Relaxed surfaces of Ti5C3O2 (R-3m)

Miller indices refer to the conventional cell with roughly a = 3.0 Å, c = 37.7 Å. A slab's termination, or an adsorbate's site, needn't be the most stable one. Unless it was free, the lattice is the bulk crystal's, which may come from another functional.

A (0001) slab with CTi2O2 beyond the crystal's formula (C4O4Ti7), relaxed in r2SCAN:
15
Lattice="3.0239 0 0 -1.512 2.6188 0 0 0 32.6102" pbc="T T F"
O 0 0 7.702
Ti 0 1.746 8.612
C 1.512 0.873 9.946
Ti 0 0 11.091
O 0 1.746 12.483
Ti 0 0 13.919
C 1.512 0.873 15.008
Ti 0 1.746 16.305
C 0 0 17.603
Ti 1.512 0.873 18.692
O 0 1.746 20.127
Ti 1.512 0.873 21.519
C 0 0 22.664
Ti 0 1.746 23.998
O 1.512 0.873 24.908

A (0001) slab with C2Ti4O2 beyond the crystal's formula (C8O6Ti14), relaxed in r2SCAN:
28
Lattice="3.0239 0 0 0 5.2376 0 0 0 32.6102" pbc="T T F"
O 0 0.106 7.669
Ti 1.512 4.455 8.659
Ti 0 1.673 8.78
C 0 3.508 9.89
C 1.512 0.878 9.96
Ti 1.512 2.667 11.069
Ti 0 5.214 11.105
O 0 1.763 12.494
O 1.512 4.352 12.487
Ti 0 0.001 13.929
Ti 1.512 2.616 13.925
C 1.512 0.871 15.01
C 0 3.493 15.01
Ti 0 1.747 16.305
Ti 1.512 4.363 16.305
C 0 0.001 17.601
C 1.512 2.618 17.6
Ti 1.512 0.872 18.681
Ti 0 3.495 18.686
O 0 1.758 20.124
O 1.512 4.348 20.116
Ti 1.512 0.896 21.505
Ti 0 3.443 21.541
C 1.512 2.603 22.72
C 0 5.232 22.651
Ti 1.512 4.437 23.83
Ti 0 1.656 23.951
O 1.512 0.767 24.941

A (0001) slab with CTi beyond the crystal's formula (C10O6Ti16), relaxed in r2SCAN:
32
Lattice="3.0239 0 0 0 5.2376 0 0 0 35.0744" pbc="T T F"
O 0 5.135 7.657
Ti 1.512 0.78 8.659
Ti 0 3.568 8.766
C 0 1.736 9.82
C 1.512 4.358 9.884
Ti 1.512 2.591 11.138
Ti 0 0.014 11.173
C 1.512 0.871 12.442
C 0 3.486 12.442
Ti 0 1.741 13.543
Ti 1.512 4.36 13.547
O 0 0.001 14.962
O 1.512 2.622 14.959
Ti 0 1.747 16.392
Ti 1.512 4.365 16.393
C 1.512 0.873 17.537
C 0 3.492 17.537
Ti 1.512 2.619 18.682
Ti 0 5.237 18.682
O 0 1.745 20.113
O 1.512 4.362 20.115
Ti 0 0.005 21.532
Ti 1.512 2.624 21.527
C 1.512 0.875 22.633
C 0 3.497 22.632
Ti 0 1.731 23.902
Ti 1.512 4.392 23.937
C 1.512 2.625 25.19
C 0 0.009 25.254
Ti 0 3.416 26.308
Ti 1.512 0.965 26.416
O 0 1.848 27.418
